Relaxed structures from a DFT study of F on O's site in amorphous In-Zn oxide (In:Zn = 1:5)

They can include metastable forms and reference structures, such as a clean host or a free molecule. Learned potentials proposed many of the starting structures, and made any amorphous part.

A periodic cell (FIn12O77Zn60, charge +1), relaxed in r2SCAN:
150
Lattice="12.2385 0 0 0 12.2385 0 0 0 12.2385" pbc="T T T"
Zn 7.611 3.387 0.03
Zn 6.142 6.479 0.031
O 11.343 3.078 0.129
O 9.334 10.088 0.055
O 2.09 1.68 0.233
Zn 10.213 4.835 0.321
Zn 0.81 6.619 0.446
O 11.989 8.711 0.415
Zn 1.15 0.053 0.702
Zn 6.351 0.212 0.672
Zn 4.136 2.021 0.695
Zn 0.916 3.157 0.704
O 1.899 4.886 0.73
In 10.117 1.54 0.911
O 6.493 2.104 0.884
O 11.448 12.086 1.148
O 8.969 3.706 1.416
O 4.501 0.209 1.489
Zn 3.745 10.633 1.513
O 11.42 5.951 1.557
O 6.822 10.727 1.701
Zn 10.87 7.874 1.843
Zn 1.026 9.316 1.756
In 4.004 7.195 1.95
O 1.902 7.538 1.938
Zn 8.714 10.144 1.887
O 6.017 6.265 2.042
O 8.954 8.134 1.985
O 1.925 10.992 2.17
O 4.279 3.124 2.391
Zn 2.666 4.188 2.478
Zn 7.44 2.127 2.561
Zn 5.614 4.458 2.647
O 0.957 3.243 2.728
O 9.138 1.204 2.771
O 4.378 9.076 2.784
Zn 11.847 4.633 2.942
Zn 7.564 7.158 2.907
Zn 11.155 11.292 2.925
O 11.713 9.375 3.042
Zn 8.9 4.541 3.061
Zn 4.489 1.226 3.196
O 3.515 5.72 3.527
In 6.059 10.341 3.607
Zn 1.682 6.661 3.68
O 9.312 10.7 3.675
O 6.376 0.915 3.821
O 7.067 3.789 3.788
Zn 0.959 1.782 3.981
Zn 2.443 11.478 4.012
O 10.43 3.908 4.132
O 11.684 0.535 4.178
O 2.842 1.08 4.21
Zn 10.278 2.029 4.193
O 8.691 6.109 4.184
O 7.062 8.569 4.172
Zn 8.232 0.019 4.382
O 0.253 5.713 4.531
Zn 0.169 8.827 4.695
Zn 3.596 9.076 4.663
O 4.298 10.921 4.671
O 1.937 8.14 4.977
Zn 6.278 2.326 5.102
Zn 10.563 5.947 5.099
In 9.097 9.107 5.067
Zn 4.372 5.097 5.289
F 0.889 10.744 5.298
O 10.864 7.934 5.531
O 7.057 11.057 5.5
O 9.401 1.006 5.672
O 1.157 2.565 5.742
O 4.673 3.216 5.665
In 7.766 4.852 5.69
Zn 3.051 2.273 5.822
Zn 6.261 7.844 5.826
Zn 0.969 4.495 5.851
O 6.016 5.924 6.148
In 11.078 12.048 6.103
Zn 5.265 11.643 6.245
O 4.337 8.211 6.304
O 2.795 5.196 6.46
O 7.439 2.967 6.571
Zn 2.596 7.117 6.56
O 9.506 5.449 6.749
O 7.922 8.424 6.729
O 9.908 10.427 6.729
Zn 11.826 7.905 7.244
O 3.118 11.005 7.261
O 5.197 0.983 7.354
Zn 8.67 1.6 7.367
Zn 1.271 10.869 7.427
O 0.082 4.172 7.543
In 7.838 10.524 7.498
O 0.152 0.252 7.636
Zn 0.611 2.233 7.726
Zn 5.826 2.825 7.701
Zn 8.965 7.099 7.75
O 1.236 7.091 7.915
Zn 3.374 0.498 8.019
Zn 10.386 4.247 7.976
O 2.656 2.274 8.084
Zn 3.26 4.191 8.073
In 4.205 9.349 8.091
O 5.793 10.664 8.09
Zn 5.811 6.157 8.232
O 0.183 9.566 8.203
O 8.043 0.125 8.607
O 9.908 2.474 8.587
O 5.105 4.418 8.574
O 10.515 7.729 8.703
Zn 10.468 9.741 8.726
O 7.611 6.461 8.982
In 0.748 5.424 9.131
O 5.203 7.806 9.206
In 5.909 0.211 9.371
O 8.395 9.628 9.367
Zn 1.127 8.452 9.528
O 6.549 2.219 9.59
Zn 7.088 8.256 9.732
O 2.872 9.233 9.715
Zn 12.184 0.074 9.782
O 0.398 1.96 9.824
O 2.384 4.435 9.845
O 11.065 4.963 9.771
O 3.738 0.316 9.985
Zn 8.476 2.104 9.959
O 10.758 11.086 10.112
In 2.463 2.157 10.364
Zn 11.024 3.054 10.367
Zn 5.574 3.707 10.365
Zn 8.316 5.39 10.372
Zn 10.897 6.876 10.421
O 0.643 6.96 10.703
In 8.71 11.335 10.662
Zn 2.922 10.935 10.805
O 9.035 3.723 10.942
Zn 4.03 8.144 10.869
O 1.068 11.334 11.207
O 6.591 11.515 11.178
O 4.064 3.168 11.397
O 6.644 4.891 11.439
O 8.997 0.984 11.514
Zn 3.214 4.981 11.553
O 9.459 6.505 11.621
O 6.867 8.195 11.727
Zn 11.391 10.413 11.915
O 4.13 9.818 12.038
O 4.125 6.666 12.101
Zn 8.802 8.196 12.216
Zn 6.082 9.892 12.199

A periodic cell (FIn12O77Zn60, charge +1), relaxed in HSE06:
150
Lattice="12.2385 0 0 0 12.2385 0 0 0 12.2385" pbc="T T T"
Zn 7.619 3.395 0.033
Zn 6.126 6.471 0.032
O 11.336 3.062 0.133
O 9.311 10.091 0.057
O 2.08 1.681 0.216
Zn 10.21 4.832 0.326
O 11.978 8.716 0.412
Zn 0.808 6.611 0.452
Zn 1.154 0.041 0.686
Zn 6.338 0.211 0.669
Zn 4.113 2.02 0.685
Zn 0.908 3.151 0.713
O 1.897 4.877 0.732
In 10.121 1.525 0.89
O 6.511 2.098 0.882
O 11.45 12.085 1.149
O 8.962 3.724 1.417
O 4.496 0.212 1.484
Zn 3.758 10.623 1.511
O 11.422 5.946 1.562
O 6.801 10.718 1.72
Zn 10.867 7.873 1.836
Zn 1.021 9.306 1.755
O 1.905 7.532 1.94
Zn 8.692 10.128 1.894
O 6.009 6.268 2.041
In 3.996 7.183 1.95
O 8.947 8.126 1.977
O 1.937 10.981 2.154
O 4.286 3.123 2.374
Zn 2.671 4.18 2.475
Zn 7.454 2.124 2.556
Zn 5.626 4.452 2.633
O 9.158 1.207 2.742
O 0.962 3.239 2.732
O 4.38 9.05 2.789
Zn 7.565 7.156 2.918
Zn 11.154 11.299 2.933
Zn 11.852 4.629 2.956
O 11.714 9.38 3.038
Zn 8.908 4.521 3.079
Zn 4.505 1.231 3.184
O 3.515 5.716 3.523
In 6.051 10.307 3.614
Zn 1.689 6.659 3.688
O 9.305 10.695 3.679
O 6.391 0.933 3.831
O 7.071 3.796 3.786
Zn 0.968 1.785 3.999
Zn 2.457 11.482 3.991
O 10.436 3.897 4.135
O 11.686 0.533 4.2
O 2.854 1.079 4.207
Zn 10.272 2.018 4.181
O 8.687 6.099 4.188
O 7.071 8.566 4.184
Zn 8.218 0.012 4.385
O 0.246 5.718 4.537
Zn 0.162 8.834 4.691
Zn 3.599 9.057 4.671
O 4.299 10.904 4.658
O 1.928 8.137 4.98
Zn 6.284 2.358 5.095
Zn 10.554 5.965 5.098
In 9.091 9.133 5.088
Zn 4.373 5.105 5.308
F 0.917 10.738 5.282
O 10.852 7.958 5.535
O 7.049 11.039 5.496
O 9.387 1.007 5.665
O 1.173 2.577 5.747
O 4.672 3.223 5.661
In 7.768 4.866 5.694
Zn 3.061 2.266 5.819
Zn 6.267 7.85 5.841
Zn 0.972 4.503 5.863
In 11.056 12.072 6.114
O 6.029 5.931 6.152
Zn 5.263 11.634 6.241
O 4.334 8.215 6.321
O 2.798 5.207 6.471
O 7.439 2.993 6.569
Zn 2.58 7.123 6.568
O 9.502 5.456 6.748
O 7.926 8.443 6.736
O 9.896 10.453 6.728
O 5.201 0.979 7.346
Zn 11.812 7.911 7.257
O 3.12 11.002 7.276
Zn 8.66 1.615 7.359
Zn 1.266 10.87 7.399
In 7.831 10.535 7.504
O 0.144 0.25 7.621
O 0.09 4.175 7.553
Zn 0.627 2.234 7.73
Zn 5.83 2.823 7.7
Zn 8.963 7.104 7.754
O 1.218 7.083 7.918
Zn 3.398 0.49 8.04
Zn 10.396 4.249 7.973
O 2.665 2.265 8.091
Zn 3.258 4.186 8.08
In 4.211 9.356 8.096
O 5.792 10.669 8.095
Zn 5.818 6.149 8.245
O 0.186 9.571 8.197
O 8.037 0.128 8.596
O 9.901 2.48 8.576
O 5.102 4.414 8.574
O 10.505 7.746 8.712
Zn 10.468 9.755 8.725
O 7.615 6.462 8.986
In 0.744 5.427 9.136
O 5.204 7.813 9.199
In 5.921 0.212 9.368
O 8.384 9.646 9.363
Zn 1.135 8.451 9.519
O 6.552 2.21 9.583
Zn 7.089 8.256 9.725
O 2.881 9.226 9.707
Zn 12.187 0.066 9.783
O 0.404 1.955 9.822
O 2.369 4.436 9.841
O 11.071 4.966 9.768
O 3.756 0.32 9.994
Zn 8.482 2.102 9.957
O 10.752 11.086 10.121
In 2.46 2.155 10.357
Zn 11.025 3.059 10.365
Zn 5.574 3.693 10.362
Zn 8.315 5.398 10.393
Zn 10.904 6.878 10.419
O 0.646 6.957 10.703
In 8.709 11.331 10.663
Zn 2.931 10.93 10.793
O 9.036 3.719 10.937
Zn 4.044 8.148 10.869
O 1.079 11.333 11.193
O 6.598 11.521 11.174
O 4.053 3.163 11.38
O 6.637 4.887 11.436
O 9.017 0.973 11.498
Zn 3.199 4.974 11.551
O 9.467 6.511 11.621
O 6.855 8.188 11.717
Zn 11.368 10.418 11.928
O 4.141 9.821 12.032
O 4.115 6.666 12.108
Zn 8.783 8.193 12.218
Zn 6.092 9.895 12.194

A periodic cell (FIn12O77Zn60, charge -1), relaxed in r2SCAN:
150
Lattice="12.2385 0 0 0 12.2385 0 0 0 12.2385" pbc="T T T"
Zn 7.621 3.367 0.011
O 11.339 3.092 0.136
Zn 6.142 6.465 0.068
O 9.306 10.088 0.071
O 2.1 1.689 0.193
Zn 10.216 4.844 0.347
O 11.925 8.71 0.347
Zn 0.808 6.548 0.459
Zn 1.158 0.053 0.619
Zn 6.389 0.221 0.677
Zn 4.138 2.024 0.686
Zn 0.915 3.131 0.706
O 1.907 4.848 0.742
In 10.117 1.547 0.915
O 6.488 2.123 0.894
O 11.441 12.1 1.131
O 8.972 3.686 1.408
O 4.538 0.208 1.451
Zn 3.803 10.614 1.491
O 11.429 5.935 1.585
Zn 1.044 9.333 1.582
O 6.862 10.72 1.697
O 1.879 7.534 1.901
Zn 10.929 7.879 1.908
Zn 8.748 10.113 1.923
O 1.956 11.009 1.905
In 3.986 7.192 1.985
O 8.992 8.105 1.983
O 6.02 6.26 2.068
O 4.275 3.104 2.391
Zn 2.651 4.16 2.507
Zn 7.456 2.123 2.561
Zn 5.599 4.448 2.644
O 0.952 3.182 2.728
O 9.147 1.184 2.774
O 4.407 9.08 2.779
Zn 7.599 7.141 2.92
Zn 11.178 11.278 2.923
Zn 11.839 4.575 2.958
O 11.799 9.378 3.008
Zn 8.91 4.491 3.071
Zn 4.533 1.171 3.172
O 3.481 5.701 3.519
In 6.12 10.291 3.607
Zn 1.574 6.707 3.663
O 9.35 10.677 3.702
O 6.412 0.922 3.825
O 7.054 3.775 3.783
Zn 0.971 1.693 3.974
Zn 2.481 11.425 3.961
O 2.87 1.043 4.145
O 10.425 3.843 4.127
O 11.694 0.469 4.237
Zn 10.318 1.972 4.201
O 8.688 6.054 4.169
O 7.123 8.545 4.194
Zn 0.914 9.556 4.33
Zn 8.251 0.001 4.375
O 0.229 5.656 4.516
Zn 3.55 9.2 4.697
O 4.451 10.986 4.658
O 1.964 8.063 4.982
Zn 6.259 2.336 5.09
Zn 10.56 5.984 5.117
In 9.141 9.117 5.16
Zn 4.337 5.118 5.275
O 7.134 11.049 5.527
O 9.382 1.009 5.683
O 1.193 2.534 5.721
O 4.664 3.234 5.665
In 7.744 4.843 5.681
O 10.711 7.85 5.652
Zn 3.077 2.233 5.758
Zn 0.977 4.464 5.823
Zn 6.245 7.86 5.832
F 0.069 10.327 5.905
O 5.994 5.923 6.13
Zn 5.364 11.698 6.215
In 11.004 12.025 6.193
O 4.338 8.245 6.291
O 2.779 5.195 6.476
O 7.41 2.958 6.574
Zn 2.568 7.12 6.568
O 9.471 5.382 6.747
O 7.859 8.416 6.791
O 9.808 10.442 6.877
Zn 11.837 8.078 7.188
O 5.169 1 7.346
O 3.021 10.972 7.26
Zn 8.624 1.586 7.369
O 0.077 4.145 7.513
In 7.79 10.501 7.561
Zn 1.201 10.845 7.599
O 0.125 0.281 7.683
Zn 0.621 2.226 7.716
Zn 5.804 2.836 7.703
Zn 9.008 7.084 7.699
O 1.205 7.142 7.921
Zn 3.348 0.467 7.978
Zn 10.377 4.202 7.954
O 2.657 2.261 8.099
Zn 3.254 4.178 8.066
In 4.179 9.352 8.081
O 5.743 10.697 8.092
Zn 5.827 6.165 8.201
O 0.143 9.577 8.461
O 7.993 0.142 8.648
O 9.891 2.436 8.579
O 5.096 4.437 8.572
O 10.505 7.725 8.717
Zn 10.412 9.723 8.82
O 7.631 6.437 8.96
In 0.733 5.436 9.073
O 5.215 7.803 9.191
In 5.868 0.231 9.387
O 8.354 9.63 9.439
O 6.526 2.238 9.595
Zn 1.119 8.413 9.633
O 11.053 4.962 9.727
Zn 7.103 8.204 9.741
O 2.879 9.196 9.728
Zn 12.157 0.099 9.768
O 0.382 1.998 9.839
O 2.368 4.45 9.829
O 3.723 0.306 9.961
Zn 8.463 2.082 9.951
O 10.69 11.163 10.148
In 2.46 2.163 10.342
Zn 11.021 3.078 10.368
Zn 5.573 3.743 10.366
Zn 8.337 5.381 10.356
Zn 10.901 6.871 10.409
O 0.652 6.88 10.738
In 8.662 11.354 10.701
Zn 2.923 10.914 10.796
O 9.041 3.705 10.921
Zn 4.07 8.127 10.868
O 1.06 11.35 11.118
O 6.558 11.523 11.185
O 4.064 3.178 11.384
O 6.666 4.897 11.443
Zn 3.194 4.984 11.543
O 8.903 1.006 11.577
O 9.471 6.478 11.625
O 6.886 8.166 11.742
Zn 11.345 10.442 11.909
O 4.173 9.806 11.999
O 4.127 6.652 12.117
Zn 8.833 8.18 12.227
Zn 6.119 9.876 12.206

A periodic cell (FIn12O77Zn60, charge -1), relaxed in HSE06:
150
Lattice="12.2385 0 0 0 12.2385 0 0 0 12.2385" pbc="T T T"
Zn 7.627 3.367 0.018
O 11.334 3.054 0.134
Zn 6.126 6.461 0.07
O 9.252 10.099 0.073
O 2.081 1.674 0.153
Zn 10.208 4.827 0.337
O 11.83 8.691 0.305
Zn 0.803 6.495 0.449
Zn 1.14 0.016 0.541
Zn 6.352 0.218 0.681
Zn 4.089 2.014 0.677
Zn 0.907 3.099 0.718
O 1.903 4.813 0.733
In 10.103 1.529 0.903
O 6.499 2.112 0.899
O 11.413 12.085 1.104
O 8.975 3.68 1.407
O 4.518 0.208 1.466
Zn 1.008 9.282 1.494
Zn 3.744 10.617 1.518
O 11.433 5.91 1.582
O 6.852 10.719 1.72
O 1.893 10.932 1.73
O 1.875 7.502 1.866
Zn 10.92 7.864 1.909
Zn 8.742 10.104 1.937
In 3.971 7.186 1.981
O 8.982 8.098 1.986
O 6.004 6.267 2.067
O 4.27 3.1 2.371
Zn 2.651 4.161 2.506
Zn 7.45 2.11 2.568
Zn 5.591 4.449 2.639
O 0.966 3.157 2.733
O 9.152 1.187 2.762
O 4.41 9.061 2.784
Zn 7.595 7.138 2.937
Zn 11.238 11.25 2.908
Zn 11.844 4.548 2.966
O 11.846 9.347 3.001
Zn 8.909 4.447 3.087
Zn 4.541 1.181 3.169
O 3.487 5.7 3.505
Zn 1.524 6.74 3.642
In 6.129 10.27 3.606
O 9.381 10.665 3.702
O 7.043 3.774 3.777
O 6.419 0.926 3.852
Zn 1.023 1.672 3.999
O 10.431 3.82 4.12
O 11.715 0.463 4.226
O 2.946 1.08 4.25
Zn 10.337 1.95 4.191
O 8.67 6.024 4.163
O 7.122 8.543 4.208
Zn 1.005 9.67 4.276
Zn 8.281 0.002 4.363
Zn 2.588 11.472 4.366
O 0.2 5.665 4.508
Zn 3.572 9.152 4.673
O 4.541 10.946 4.722
O 1.952 8.062 4.951
Zn 6.251 2.36 5.093
Zn 10.53 5.993 5.113
In 9.109 9.161 5.192
Zn 4.333 5.15 5.29
O 7.205 11.029 5.523
O 9.41 0.999 5.682
O 1.188 2.566 5.719
O 4.682 3.278 5.687
In 7.735 4.846 5.684
O 10.605 7.836 5.713
Zn 3.083 2.296 5.831
Zn 0.96 4.49 5.829
Zn 6.242 7.872 5.855
F 12.232 10.249 5.884
O 6.009 5.937 6.134
Zn 5.465 11.715 6.229
In 11.013 12 6.162
O 4.325 8.24 6.309
O 2.77 5.212 6.481
Zn 2.526 7.136 6.545
O 7.423 2.967 6.567
O 9.45 5.373 6.751
O 7.839 8.445 6.818
O 9.801 10.463 6.896
Zn 11.807 8.097 7.193
O 5.193 1.011 7.343
O 3.016 10.98 7.259
Zn 8.647 1.593 7.357
O 0.075 4.163 7.522
Zn 1.185 10.828 7.536
O 0.124 0.273 7.637
In 7.8 10.512 7.589
Zn 0.626 2.233 7.701
Zn 5.826 2.851 7.709
Zn 9.02 7.098 7.686
O 1.176 7.142 7.91
Zn 3.386 0.459 7.989
Zn 10.38 4.22 7.966
O 2.676 2.262 8.071
Zn 3.26 4.199 8.075
In 4.192 9.369 8.07
O 5.75 10.713 8.097
Zn 5.843 6.169 8.217
O 0.142 9.587 8.456
O 7.988 0.154 8.646
O 9.889 2.45 8.58
O 5.101 4.445 8.582
O 10.495 7.743 8.743
Zn 10.413 9.736 8.834
O 7.646 6.442 8.962
In 0.728 5.45 9.073
O 5.224 7.822 9.181
In 5.883 0.247 9.391
O 8.344 9.65 9.454
O 6.533 2.243 9.596
Zn 1.136 8.423 9.61
Zn 12.157 0.082 9.72
O 11.069 4.97 9.743
Zn 7.11 8.205 9.738
O 2.902 9.194 9.707
O 0.394 1.994 9.803
O 2.352 4.453 9.817
O 3.748 0.321 9.958
Zn 8.472 2.093 9.95
O 10.668 11.178 10.155
In 2.454 2.157 10.319
Zn 11.037 3.079 10.363
Zn 5.57 3.734 10.371
Zn 8.334 5.396 10.38
Zn 10.917 6.89 10.431
O 0.674 6.886 10.733
In 8.647 11.364 10.706
Zn 2.941 10.911 10.787
O 9.045 3.712 10.924
Zn 4.095 8.143 10.868
O 1.075 11.359 11.022
O 6.552 11.535 11.187
O 4.046 3.166 11.364
O 6.659 4.891 11.451
Zn 3.183 4.975 11.536
O 8.905 1.007 11.567
O 9.476 6.485 11.631
O 6.871 8.163 11.739
Zn 11.28 10.452 11.921
O 4.183 9.813 12.006
O 4.115 6.653 12.118
Zn 8.814 8.178 12.236
Zn 6.119 9.882 12.215
